Relaxed crystal structures

Co3Al3Si4 (Im-3m), relaxed in r2SCAN:
{"group": "Im-3m", "cell": {"a": 8.037}, "sites": [["Co", "12e", 0.3349, 0, 0], ["Al", "12d", 0.25, 0, 0.5], ["Si", "16f", 0.1608, 0.1608, 0.1608]]}

Co3Al3Si4 (Im-3m), relaxed in PBEsol:
{"group": "Im-3m", "cell": {"a": 8.035}, "sites": [["Co", "12e", 0.3352, 0, 0], ["Al", "12d", 0.25, 0, 0.5], ["Si", "16f", 0.1611, 0.1611, 0.1611]]}

SrCo2Si2 (I4/mmm), relaxed in r2SCAN:
{"group": "I4/mmm", "cell": {"a": 3.906, "c": 10.832}, "sites": [["Sr", "2a", 0, 0, 0], ["Co", "4d", 0, 0.5, 0.25], ["Si", "4e", 0, 0, 0.3516]]}

Zr2Co3Si5 (Ibam), relaxed in r2SCAN:
{"group": "Ibam", "cell": {"a": 9.332, "b": 10.652, "c": 5.463}, "sites": [["Zr", "8j", 0.2301, 0.3642, 0], ["Co", "4a", 0, 0, 0.25], ["Co", "8j", 0.112, 0.6376, 0], ["Si", "4b", 0.5, 0, 0.25], ["Si", "8g", 0, 0.2293, 0.25], ["Si", "8j", 0.16, 0.1002, 0]]}

ZrCo5Si3 (P63/m), relaxed in r2SCAN:
{"group": "P6_3/m", "cell": {"a": 14.408, "c": 3.609}, "sites": [["Zr", "6h", 0.1001, 0.3938, 0.25], ["Co", "6h", 0.0272, 0.127, 0.25], ["Co", "6h", 0.0498, 0.7798, 0.25], ["Co", "6h", 0.2238, 0.6518, 0.25], ["Co", "6h", 0.4152, 0.1495, 0.25], ["Co", "6h", 0.5341, 0.0741, 0.25], ["Si", "6h", 0.0593, 0.6298, 0.25], ["Si", "6h", 0.2517, 0.1346, 0.25], ["Si", "6h", 0.5553, 0.318, 0.25]]}

Ca2Co12Si7 (P-6), relaxed in r2SCAN:
{"group": "P-6", "cell": {"a": 9.054, "c": 3.668}, "sites": [["Ca", "1a", 0, 0, 0], ["Ca", "1d", "1/3", "2/3", 0.5], ["Co", "3j", 0.1018, 0.3862, 0], ["Co", "3j", 0.3906, 0.2041, 0], ["Co", "3k", 0.047, 0.7616, 0.5], ["Co", "3k", 0.5572, 0.1252, 0.5], ["Si", "1e", "2/3", "1/3", 0], ["Si", "3j", 0.0605, 0.6172, 0], ["Si", "3k", 0.2698, 0.0413, 0.5]]}

KCo2Si2 (I4/mmm), relaxed in r2SCAN:
{"group": "I4/mmm", "cell": {"a": 3.86, "c": 12.365}, "sites": [["K", "2a", 0, 0, 0], ["Co", "4d", 0, 0.5, 0.25], ["Si", "4e", 0, 0, 0.3367]]}

SrCo2Si2 (I4/mmm), relaxed in PBEsol:
{"group": "I4/mmm", "cell": {"a": 3.894, "c": 10.489}, "sites": [["Sr", "2a", 0, 0, 0], ["Co", "4d", 0, 0.5, 0.25], ["Si", "4e", 0, 0, 0.357]]}
